Relaxed crystal structures

YZn (Pm-3m), relaxed in PBE:
{"group": "Pm-3m", "cell": {"a": 3.58}, "sites": [["Y", "1a", 0, 0, 0], ["Zn", "1b", 0.5, 0.5, 0.5]]}

YMgZn2 (Fm-3m), relaxed in r2SCAN:
{"group": "Fm-3m", "cell": {"a": 6.789}, "sites": [["Y", "4a", 0, 0, 0], ["Mg", "4b", 0.5, 0.5, 0.5], ["Zn", "8c", 0.25, 0.25, 0.25]]}

Y3ThZn4 (Im-3m), relaxed in r2SCAN:
{"group": "Im-3m", "cell": {"a": 7.172}, "sites": [["Th", "2a", 0, 0, 0], ["Y", "6b", 0, 0.5, 0.5], ["Zn", "8c", 0.25, 0.25, 0.25]]}

Y3ScZn4 (Im-3m), relaxed in r2SCAN:
{"group": "Im-3m", "cell": {"a": 7.023}, "sites": [["Sc", "2a", 0, 0, 0], ["Y", "6b", 0, 0.5, 0.5], ["Zn", "8c", 0.25, 0.25, 0.25]]}
